Relaxed structures: Pnma Ni2Si(100) on P63/mmc Cd(0001)

3 cells of Ni2Si(100) on 10 of Cd(0001), with [011] along [5-4-10]; the film is strained by +3.0% and −3.7% in the plane and +1.2% along its normal. The learned potential PET-MAD placed the film on the substrate, for up to three pairs of terminations. DFT then relaxed up to 6 Å on each side of the interface, with the rest of the substrate held and the rest of the film rigid, and the same atoms of each slab alone.

The interface (50 Cd, 60 Ni and 30 Si atoms), relaxed in r2SCAN+rVV10:
140
Lattice="-1.4905 7.7446 0 -8.9427 -5.1631 0 0 0 38.4" pbc="T T F"
Cd -7.457 -4.303 7.184
Cd -8.947 -1.722 7.184
Cd -5.966 -1.722 7.184
Cd -2.986 -1.722 7.184
Cd -7.457 0.86 7.184
Cd -4.476 0.86 7.184
Cd -1.495 0.86 7.184
Cd -5.966 3.441 7.184
Cd -2.986 3.441 7.184
Cd -1.495 6.023 7.184
Cd -8.946 -3.441 9.996
Cd -5.965 -3.441 9.996
Cd -7.455 -0.859 9.996
Cd -4.474 -0.859 9.996
Cd -1.493 -0.859 9.996
Cd -8.946 1.722 9.996
Cd -5.965 1.722 9.996
Cd -2.984 1.722 9.996
Cd -4.474 4.304 9.996
Cd -1.493 4.304 9.996
Cd -7.452 -4.303 12.719
Cd -8.943 -1.721 12.719
Cd -5.962 -1.721 12.719
Cd -2.981 -1.721 12.719
Cd -7.452 0.86 12.719
Cd -4.471 0.861 12.719
Cd -1.49 0.861 12.719
Cd -5.962 3.442 12.719
Cd -2.981 3.442 12.719
Cd -1.49 6.024 12.719
Cd -4.518 -0.973 15.273
Cd -7.484 -0.887 15.309
Cd -2.948 1.721 15.301
Cd -1.546 4.358 15.319
Cd -6.043 1.652 15.446
Cd -4.556 4.258 15.357
Cd -8.961 -3.568 15.455
Cd -7.534 4.186 15.558
Cd -1.562 -0.886 15.873
Cd -8.977 1.605 16.037
Cd -4.27 0.649 17.662
Cd -8.773 -1.689 17.795
Cd -3.182 3.915 17.928
Cd -5.101 -2.129 18.045
Cd -7.441 -4.259 18.403
Cd -5.897 2.818 18.393
Cd -1.712 1.539 18.476
Cd -6.915 0.206 18.617
Cd -2.335 -1.13 18.76
Cd -9.854 0.88 18.839
Ni -6.954 -2.187 19.89
Ni -1.429 3.725 19.919
Ni -4.857 4.579 19.913
Ni -3.931 1.34 20.266
Ni -0.412 0.404 20.396
Ni -7.56 2.187 20.371
Ni -4.65 -1.098 20.721
Ni -8.202 -0.247 20.975
Si -6.832 4.426 21.027
Ni -2.664 5.745 21.014
Si -8.816 -2.497 21.119
Si -3.337 3.502 21.105
Si -6.059 0.581 21.237
Si -2.588 -0.289 21.36
Si -9.537 1.438 21.541
Ni -1.928 1.869 21.735
Ni -5.442 2.753 21.677
Ni -7.385 -4.073 21.764
Ni -6.623 -1.633 22.286
Ni -1.24 4.271 22.349
Ni -4.745 5.211 22.299
Ni -4.21 0.669 22.715
Ni -0.727 -0.148 22.814
Ni -7.589 1.551 22.785
Ni -6.927 4.037 23.337
Ni -8.914 -2.866 23.402
Ni -3.468 3.152 23.362
Si -4.788 -1.503 23.603
Si -8.245 -0.642 23.554
Si -2.819 5.385 23.56
Si -5.544 2.345 23.91
Si -2.068 1.495 23.964
Si -9.005 3.2 23.962
Ni -2.728 -0.712 24.209
Ni -6.178 0.144 24.227
Ni -9.662 0.991 24.189
Ni -6.899 -2.297 24.759
Ni -1.451 3.718 24.775
Ni -4.922 4.57 24.761
Ni -0.471 0.481 25.248
Ni -3.966 1.351 25.229
Ni -7.419 2.217 25.241
Ni -4.67 -1.114 25.849
Ni -8.148 -0.254 25.849
Ni -2.683 5.77 25.849
Si -8.803 -2.473 26.07
Si -3.338 3.551 26.07
Si -6.816 4.411 26.07
Si -2.592 -0.321 26.456
Si -6.07 0.539 26.456
Si -9.548 1.4 26.456
Ni -7.407 -4.119 26.687
Ni -1.941 1.905 26.687
Ni -5.419 2.765 26.687
Ni -6.692 -1.71 27.226
Ni -1.227 4.314 27.226
Ni -4.705 5.174 27.226
Ni -0.672 -0.06 27.682
Ni -4.15 0.8 27.682
Ni -7.628 1.661 27.682
Ni -8.921 -2.855 28.344
Ni -3.456 3.169 28.344
Ni -6.934 4.03 28.344
Si -4.781 -1.49 28.476
Si -8.259 -0.63 28.476
Si -2.794 5.394 28.476
Ni -2.709 -0.706 29
Ni -6.187 0.155 29
Ni -9.664 1.015 29
Si -2.05 1.542 28.991
Si -5.528 2.403 28.991
Si -9.005 3.263 28.991
Ni -6.871 -2.2 29.725
Ni -1.406 3.823 29.725
Ni -4.884 4.684 29.725
Ni -0.534 0.276 30.177
Ni -4.012 1.137 30.177
Ni -7.489 1.997 30.177
Ni -4.686 -1.176 30.742
Ni -8.164 -0.316 30.742
Ni -2.699 5.708 30.742
Si -8.832 -2.542 30.885
Si -3.367 3.481 30.885
Si -6.845 4.342 30.885
Ni -7.413 -4.164 31.323
Si -2.592 -0.343 31.289
Si -6.069 0.517 31.289
Si -9.547 1.378 31.289
Ni -1.948 1.86 31.323
Ni -5.426 2.72 31.323

The strained slab of Pnma Ni2Si(100) alone (60 Ni and 30 Si atoms), relaxed in r2SCAN+rVV10:
90
Lattice="-1.4905 7.7446 0 -8.9427 -5.1631 0 0 0 25.6" pbc="T T F"
Ni -6.799 -1.935 7.15
Ni -4.813 4.947 7.15
Ni -1.333 4.089 7.15
Ni -0.539 0.424 7.462
Ni -4.016 1.285 7.462
Ni -7.495 2.145 7.462
Si -8.83 -2.545 7.985
Si -2.621 -0.343 8.007
Si -6.098 0.517 8.004
Si -9.577 1.375 8.005
Si -3.366 3.479 7.985
Si -6.845 4.339 7.986
Ni -4.698 -1.139 8.272
Ni -8.175 -0.279 8.272
Ni -2.712 5.744 8.272
Ni -7.427 -4.148 8.712
Ni -1.961 1.877 8.711
Ni -5.439 2.737 8.711
Ni -6.733 -1.808 9.505
Ni -1.268 4.218 9.505
Ni -4.747 5.077 9.505
Ni -0.694 -0.197 9.871
Ni -4.171 0.664 9.871
Ni -7.649 1.524 9.872
Ni -8.939 -2.913 10.367
Ni -3.474 3.111 10.366
Ni -6.952 3.971 10.367
Si -4.803 -1.526 10.661
Si -8.28 -0.666 10.661
Si -2.816 5.358 10.661
Si -2.082 1.425 10.941
Si -5.56 2.286 10.941
Si -9.038 3.146 10.941
Ni -2.733 -0.766 11.333
Ni -6.211 0.095 11.333
Ni -9.688 0.955 11.333
Ni -6.939 -2.395 11.876
Ni -1.474 3.628 11.876
Ni -4.951 4.489 11.876
Ni -0.489 0.457 12.317
Ni -3.967 1.318 12.317
Ni -7.444 2.178 12.317
Ni -4.692 -1.166 12.948
Ni -8.17 -0.305 12.948
Ni -2.705 5.719 12.948
Si -8.825 -2.524 13.168
Si -3.36 3.5 13.168
Si -6.838 4.36 13.168
Si -2.614 -0.372 13.554
Si -6.092 0.488 13.554
Si -9.57 1.349 13.554
Ni -7.428 -4.17 13.786
Ni -1.964 1.853 13.786
Ni -5.441 2.714 13.786
Ni -6.714 -1.761 14.324
Ni -1.249 4.263 14.324
Ni -4.727 5.123 14.324
Ni -0.694 -0.112 14.781
Ni -4.172 0.749 14.781
Ni -7.649 1.61 14.781
Ni -8.943 -2.906 15.443
Ni -3.478 3.118 15.443
Ni -6.956 3.978 15.443
Si -4.803 -1.541 15.575
Si -8.281 -0.681 15.575
Si -2.816 5.343 15.575
Ni -2.731 -0.757 16.099
Ni -6.209 0.103 16.099
Ni -9.686 0.964 16.099
Si -2.072 1.491 16.09
Si -5.55 2.352 16.09
Si -9.027 3.212 16.09
Ni -6.893 -2.251 16.824
Ni -1.428 3.772 16.824
Ni -4.906 4.633 16.824
Ni -0.556 0.225 17.276
Ni -4.034 1.086 17.276
Ni -7.511 1.946 17.276
Ni -4.708 -1.227 17.841
Ni -8.186 -0.367 17.841
Ni -2.721 5.657 17.841
Si -8.854 -2.593 17.984
Si -3.389 3.43 17.984
Si -6.867 4.291 17.984
Ni -7.436 -4.215 18.422
Si -2.614 -0.394 18.388
Si -6.091 0.466 18.388
Si -9.569 1.327 18.388
Ni -1.97 1.809 18.422
Ni -5.448 2.669 18.422

The interface (50 Cd, 60 Ni and 30 Si atoms), relaxed in r2SCAN+rVV10:
140
Lattice="-1.4905 7.7446 0 -8.9427 -5.1631 0 0 0 38.4" pbc="T T F"
Cd -7.457 -4.303 7.039
Cd -8.947 -1.722 7.039
Cd -5.966 -1.722 7.039
Cd -2.986 -1.722 7.039
Cd -7.457 0.86 7.039
Cd -4.476 0.86 7.039
Cd -1.495 0.86 7.039
Cd -5.966 3.441 7.039
Cd -2.986 3.441 7.039
Cd -1.495 6.023 7.039
Cd -8.946 -3.441 9.851
Cd -5.965 -3.441 9.851
Cd -7.455 -0.859 9.851
Cd -4.474 -0.859 9.851
Cd -1.493 -0.859 9.851
Cd -8.946 1.722 9.851
Cd -5.965 1.722 9.851
Cd -2.984 1.722 9.851
Cd -4.474 4.304 9.851
Cd -1.493 4.304 9.851
Cd -7.452 -4.303 12.574
Cd -8.943 -1.721 12.574
Cd -5.962 -1.721 12.574
Cd -2.981 -1.721 12.574
Cd -7.452 0.86 12.574
Cd -4.471 0.861 12.574
Cd -1.49 0.861 12.574
Cd -5.962 3.442 12.574
Cd -2.981 3.442 12.574
Cd -1.49 6.024 12.574
Cd -6.012 -3.404 15.177
Cd -7.479 -0.894 15.224
Cd -3.051 1.594 15.228
Cd -5.972 1.651 15.196
Cd -4.476 4.308 15.167
Cd -1.507 4.263 15.198
Cd -8.985 1.707 15.254
Cd -9.003 -3.438 15.397
Cd -1.564 -0.903 15.459
Cd -4.555 -0.92 15.942
Cd -5.907 3.829 17.611
Cd -2.925 3.411 17.727
Cd -7.486 0.821 17.837
Cd -8.742 3.412 17.823
Cd -1.393 5.976 17.939
Cd -1.515 0.753 18.041
Cd -8.959 -1.812 18.175
Cd -4.714 1.15 18.208
Cd -5.966 -1.544 18.574
Cd -4.191 5.921 18.553
Ni -6.63 2.684 19.815
Ni -2.973 1.899 19.925
Ni -8.618 -4.089 19.952
Ni -2.338 4.423 20.239
Ni -5.873 5.206 20.445
Ni -7.81 -1.643 20.539
Si -3.683 -0.282 20.645
Si -7.198 0.571 20.65
Si -1.713 6.611 20.649
Si -4.439 3.512 20.672
Si -6.475 -3.41 20.782
Si -0.987 2.733 20.91
Ni -5.084 1.382 21.235
Ni -1.618 0.503 21.342
Ni -8.597 2.216 21.299
Ni -3.807 5.8 21.728
Ni -5.774 -0.995 21.768
Ni -9.321 -0.172 21.777
Ni -6.321 3.452 22.24
Ni -8.308 -3.441 22.321
Ni -2.889 2.642 22.275
Ni -3.572 0.137 22.9
Ni -7.041 1.003 22.902
Ni -1.586 7.016 22.925
Si -4.225 -2.1 23.025
Si -7.701 -1.233 23.034
Si -2.257 4.799 23.07
Si -4.965 1.823 23.442
Si -1.49 0.958 23.514
Si -8.437 2.675 23.489
Ni -6.286 -2.86 23.695
Ni -0.844 3.164 23.69
Ni -4.331 4.023 23.711
Ni -5.583 -0.43 24.261
Ni -9.059 0.419 24.26
Ni -3.61 6.442 24.254
Ni -3.082 1.985 24.739
Ni -6.537 2.842 24.734
Ni -8.529 -4.039 24.753
Ni -4.34 -2.457 25.339
Ni -7.817 -1.597 25.339
Ni -2.352 4.427 25.339
Si -3.684 -0.239 25.56
Si -7.162 0.622 25.56
Si -1.697 6.645 25.56
Si -6.417 -3.251 25.946
Si -0.952 2.773 25.946
Si -4.43 3.634 25.946
Ni -1.607 0.555 26.167
Ni -5.084 1.415 26.167
Ni -8.562 2.276 26.167
Ni -5.792 -1.001 26.708
Ni -9.27 -0.141 26.708
Ni -3.805 5.883 26.708
Ni -8.34 -3.514 27.193
Ni -2.875 2.509 27.193
Ni -6.352 3.37 27.193
Ni -3.577 0.123 27.802
Ni -7.055 0.984 27.802
Ni -1.59 7.007 27.802
Si -4.232 -2.109 27.933
Si -7.709 -1.249 27.933
Si -2.244 4.775 27.933
Ni -6.311 -2.914 28.541
Si -1.513 0.873 28.483
Si -4.991 1.734 28.483
Si -8.468 2.594 28.483
Ni -0.846 3.109 28.541
Ni -4.324 3.97 28.541
Ni -5.615 -0.5 29.154
Ni -9.092 0.361 29.154
Ni -3.627 6.384 29.154
Ni -8.527 -3.984 29.691
Ni -3.062 2.04 29.691
Ni -6.539 2.9 29.691
Ni -7.823 -1.67 30.159
Ni -2.358 4.354 30.159
Ni -5.836 5.214 30.159
Si -3.733 -0.386 30.748
Si -7.21 0.474 30.748
Si -1.746 6.498 30.748
Si -6.43 -3.321 30.86
Ni -1.644 0.475 30.858
Ni -5.122 1.336 30.858
Ni -8.6 2.196 30.858
Si -0.965 2.703 30.86
Si -4.442 3.563 30.86
Ni -5.811 -1.147 31.487
Ni -9.289 -0.287 31.487
Ni -3.824 5.737 31.487

The strained slab of Pnma Ni2Si(100) alone (60 Ni and 30 Si atoms), relaxed in r2SCAN+rVV10:
90
Lattice="-1.4905 7.7446 0 -8.9427 -5.1631 0 0 0 25.6" pbc="T T F"
Ni -8.548 -4.153 7.01
Ni -3.083 1.87 7.01
Ni -6.56 2.731 7.01
Si -3.69 -0.275 7.63
Si -7.167 0.586 7.63
Si -1.702 6.609 7.63
Si -6.474 -3.386 7.653
Ni -4.38 -2.512 7.679
Ni -7.857 -1.651 7.679
Si -1.01 2.638 7.653
Si -4.487 3.498 7.653
Ni -2.393 4.372 7.679
Ni -1.619 0.495 8.322
Ni -5.096 1.355 8.322
Ni -8.574 2.216 8.322
Ni -5.804 -0.963 8.83
Ni -9.282 -0.103 8.83
Ni -3.817 5.921 8.83
Ni -8.337 -3.445 9.366
Ni -2.872 2.579 9.366
Ni -6.349 3.439 9.366
Ni -3.576 0.136 9.947
Ni -7.054 0.996 9.947
Ni -1.589 7.02 9.947
Si -4.244 -2.103 10.062
Si -7.722 -1.242 10.062
Si -2.257 4.781 10.062
Si -1.489 0.97 10.509
Si -4.967 1.831 10.509
Si -8.445 2.691 10.509
Ni -6.304 -2.845 10.764
Ni -0.84 3.179 10.764
Ni -4.317 4.04 10.764
Ni -5.589 -0.428 11.32
Ni -9.066 0.433 11.32
Ni -3.601 6.457 11.32
Ni -8.542 -4.043 11.809
Ni -3.077 1.981 11.809
Ni -6.555 2.841 11.809
Ni -4.341 -2.447 12.395
Ni -7.818 -1.586 12.395
Ni -2.353 4.437 12.395
Si -3.686 -0.228 12.615
Si -7.163 0.632 12.615
Si -1.698 6.656 12.615
Si -6.418 -3.24 13.001
Si -0.953 2.784 13.001
Si -4.431 3.644 13.001
Ni -1.608 0.565 13.222
Ni -5.085 1.426 13.222
Ni -8.563 2.286 13.222
Ni -5.793 -0.991 13.764
Ni -9.271 -0.13 13.764
Ni -3.806 5.893 13.764
Ni -8.341 -3.504 14.248
Ni -2.876 2.52 14.248
Ni -6.354 3.38 14.248
Ni -3.578 0.134 14.857
Ni -7.056 0.994 14.857
Ni -1.591 7.018 14.857
Si -4.233 -2.099 14.988
Si -7.711 -1.238 14.988
Si -2.246 4.785 14.988
Si -1.514 0.884 15.538
Si -4.992 1.744 15.538
Si -8.47 2.605 15.538
Ni -6.312 -2.904 15.596
Ni -0.847 3.119 15.596
Ni -4.325 3.98 15.596
Ni -5.616 -0.489 16.209
Ni -9.094 0.371 16.209
Ni -3.629 6.395 16.209
Ni -8.528 -3.973 16.747
Ni -3.063 2.05 16.747
Ni -6.54 2.911 16.747
Ni -7.825 -1.659 17.214
Ni -2.36 4.364 17.214
Ni -5.837 5.225 17.214
Si -3.734 -0.376 17.803
Si -7.212 0.485 17.803
Si -1.747 6.508 17.803
Si -6.431 -3.31 17.915
Ni -1.645 0.486 17.913
Ni -5.123 1.346 17.913
Ni -8.601 2.207 17.913
Si -0.966 2.713 17.915
Si -4.444 3.574 17.915
Ni -5.812 -1.137 18.543
Ni -9.29 -0.276 18.543
Ni -3.825 5.747 18.543

The interface (50 Cd, 60 Ni and 30 Si atoms), relaxed in r2SCAN+rVV10:
140
Lattice="-1.4905 7.7446 0 -8.9427 -5.1631 0 0 0 38.4" pbc="T T F"
Cd -7.457 -4.303 7.007
Cd -8.947 -1.722 7.007
Cd -5.966 -1.722 7.007
Cd -2.986 -1.722 7.007
Cd -7.457 0.86 7.007
Cd -4.476 0.86 7.007
Cd -1.495 0.86 7.007
Cd -5.966 3.441 7.007
Cd -2.986 3.441 7.007
Cd -1.495 6.023 7.007
Cd -8.946 -3.441 9.819
Cd -5.965 -3.441 9.819
Cd -7.455 -0.859 9.819
Cd -4.474 -0.859 9.819
Cd -1.493 -0.859 9.819
Cd -8.946 1.722 9.819
Cd -5.965 1.722 9.819
Cd -2.984 1.722 9.819
Cd -4.474 4.304 9.819
Cd -1.493 4.304 9.819
Cd -7.452 -4.303 12.542
Cd -8.943 -1.721 12.542
Cd -5.962 -1.721 12.542
Cd -2.981 -1.721 12.542
Cd -7.452 0.86 12.542
Cd -4.471 0.861 12.542
Cd -1.49 0.861 12.542
Cd -5.962 3.442 12.542
Cd -2.981 3.442 12.542
Cd -1.49 6.024 12.542
Cd -2.961 1.659 15.107
Cd -8.963 -3.488 15.193
Cd -5.97 1.688 15.218
Cd -1.492 4.334 15.172
Cd -7.443 -0.85 15.255
Cd -4.488 4.316 15.254
Cd -6.029 -3.445 15.365
Cd -4.461 -0.884 15.364
Cd -8.924 1.672 15.49
Cd -2.934 6.86 15.634
Cd -2.978 3.482 17.691
Cd -9.013 -1.435 17.769
Cd -5.908 3.392 17.803
Cd -4.434 0.843 17.936
Cd -5.938 -1.649 17.996
Cd -1.435 1.062 18.025
Cd -8.774 3.424 18.025
Cd -4.435 6.038 18.152
Cd -7.39 0.689 18.819
Cd -1.632 6.293 18.809
Ni -3.171 1.935 20.061
Ni -8.727 -4.094 20.181
Ni -6.696 2.805 20.249
Si -8.008 -1.925 20.317
Si -2.557 4.118 20.337
Si -5.994 5.002 20.251
Si -5.205 1.227 20.701
Ni -5.922 -1.034 20.772
Ni -9.372 -0.179 20.787
Si -1.823 0.341 20.788
Ni -3.924 5.849 20.84
Si -8.744 2.14 20.857
Ni -4.612 3.452 21.447
Ni -6.634 -3.385 21.465
Ni -1.169 2.611 21.475
Ni -3.748 0.034 21.917
Ni -7.18 0.882 21.888
Ni -1.751 6.898 21.92
Ni -4.435 -2.373 22.53
Ni -7.923 -1.501 22.567
Ni -2.454 4.51 22.586
Si -8.562 -3.738 22.691
Si -3.104 2.275 22.684
Si -6.572 3.154 22.682
Si -5.837 -0.722 23.059
Si -9.314 0.148 23.081
Si -3.858 6.167 23.107
Ni -1.695 0.643 23.312
Ni -5.18 1.503 23.312
Ni -8.643 2.36 23.316
Ni -6.452 -2.954 23.935
Ni -0.995 3.055 23.944
Ni -4.484 3.919 23.936
Ni -3.96 -0.568 24.391
Ni -7.419 0.295 24.386
Ni -1.958 6.32 24.394
Ni -8.691 -4.149 24.967
Ni -3.229 1.874 24.963
Ni -6.706 2.736 24.963
Si -8.038 -1.926 25.194
Si -2.577 4.096 25.192
Si -6.053 4.957 25.198
Si -1.83 0.231 25.59
Si -5.308 1.092 25.59
Si -8.786 1.952 25.59
Ni -5.963 -1.127 25.81
Ni -9.44 -0.266 25.81
Ni -3.975 5.757 25.81
Ni -6.67 -3.574 26.407
Ni -1.205 2.45 26.407
Ni -4.683 3.311 26.407
Ni -3.741 0.018 26.836
Ni -7.219 0.878 26.836
Ni -1.754 6.902 26.836
Ni -4.448 -2.421 27.429
Ni -7.925 -1.561 27.429
Ni -2.46 4.463 27.429
Si -8.579 -3.77 27.7
Si -3.114 2.253 27.7
Si -6.592 3.114 27.7
Si -5.858 -0.805 28.094
Si -9.335 0.055 28.094
Si -3.87 6.079 28.094
Ni -1.72 0.586 28.295
Ni -5.198 1.446 28.295
Ni -8.676 2.307 28.295
Ni -6.475 -2.999 28.864
Ni -1.01 3.024 28.864
Ni -4.488 3.885 28.864
Ni -3.919 -0.492 29.226
Ni -7.396 0.368 29.226
Ni -1.932 6.392 29.226
Ni -8.685 -4.184 29.945
Ni -3.221 1.84 29.945
Ni -6.698 2.7 29.945
Ni -5.956 -1.166 30.498
Ni -9.434 -0.305 30.498
Ni -3.969 5.718 30.498
Si -8.041 -1.998 30.56
Si -2.576 4.026 30.56
Si -6.053 4.886 30.56
Si -1.821 0.233 30.659
Si -5.299 1.094 30.659
Si -8.777 1.954 30.659
Ni -6.64 -3.605 31.239
Ni -1.175 2.418 31.239
Ni -4.652 3.279 31.239
Ni -3.831 -0.296 31.565
Ni -7.308 0.564 31.565
Ni -1.843 6.588 31.565

The strained slab of Pnma Ni2Si(100) alone (60 Ni and 30 Si atoms), relaxed in r2SCAN+rVV10:
90
Lattice="-1.4905 7.7446 0 -8.9427 -5.1631 0 0 0 25.6" pbc="T T F"
Ni -8.637 -4.025 7.184
Si -7.984 -1.793 7.174
Ni -3.172 1.998 7.184
Ni -6.65 2.859 7.184
Si -2.52 4.23 7.174
Si -5.997 5.09 7.174
Si -1.756 0.378 7.627
Si -5.233 1.239 7.627
Si -8.711 2.1 7.627
Ni -5.902 -0.983 7.722
Ni -9.38 -0.122 7.722
Ni -3.915 5.901 7.722
Ni -6.583 -3.314 8.263
Ni -1.119 2.71 8.264
Ni -4.596 3.57 8.263
Ni -3.719 0.024 8.755
Ni -7.197 0.884 8.755
Ni -1.732 6.908 8.755
Si -8.544 -3.731 9.523
Ni -4.424 -2.359 9.47
Ni -7.902 -1.499 9.47
Si -3.079 2.293 9.523
Si -6.557 3.154 9.523
Ni -2.437 4.525 9.47
Si -5.823 -0.703 9.982
Si -9.3 0.157 9.982
Si -3.835 6.181 9.982
Ni -1.676 0.654 10.168
Ni -5.153 1.515 10.168
Ni -8.631 2.375 10.168
Ni -6.448 -2.975 10.79
Ni -0.983 3.049 10.79
Ni -4.461 3.909 10.79
Ni -3.925 -0.539 11.262
Ni -7.402 0.322 11.262
Ni -1.937 6.346 11.262
Ni -8.665 -4.12 11.818
Ni -3.2 1.903 11.818
Ni -6.678 2.764 11.818
Si -8.015 -1.899 12.047
Si -2.55 4.125 12.047
Si -6.028 4.985 12.047
Si -1.803 0.261 12.451
Si -5.281 1.122 12.451
Si -8.759 1.982 12.451
Ni -5.935 -1.097 12.671
Ni -9.413 -0.236 12.671
Ni -3.948 5.787 12.671
Ni -6.643 -3.544 13.268
Ni -1.178 2.48 13.268
Ni -4.656 3.341 13.268
Ni -3.714 0.048 13.697
Ni -7.192 0.908 13.697
Ni -1.727 6.932 13.697
Ni -4.42 -2.391 14.29
Ni -7.898 -1.531 14.29
Ni -2.433 4.493 14.29
Si -8.552 -3.74 14.561
Si -3.087 2.283 14.561
Si -6.564 3.144 14.561
Si -5.83 -0.775 14.955
Si -9.308 0.085 14.955
Si -3.843 6.109 14.955
Ni -1.693 0.616 15.156
Ni -5.171 1.476 15.156
Ni -8.648 2.337 15.156
Ni -6.448 -2.97 15.725
Ni -0.983 3.054 15.725
Ni -4.46 3.915 15.725
Ni -3.892 -0.462 16.087
Ni -7.369 0.398 16.087
Ni -1.904 6.422 16.087
Ni -8.658 -4.154 16.806
Ni -3.193 1.87 16.806
Ni -6.671 2.73 16.806
Si -8.013 -1.968 17.421
Ni -5.929 -1.136 17.359
Ni -9.407 -0.275 17.359
Si -2.548 4.056 17.421
Si -6.026 4.916 17.421
Ni -3.942 5.748 17.359
Si -1.794 0.263 17.52
Si -5.272 1.124 17.52
Si -8.749 1.984 17.52
Ni -6.612 -3.575 18.1
Ni -1.147 2.448 18.1
Ni -4.625 3.309 18.1
Ni -3.803 -0.266 18.426
Ni -7.281 0.594 18.426
Ni -1.816 6.618 18.426
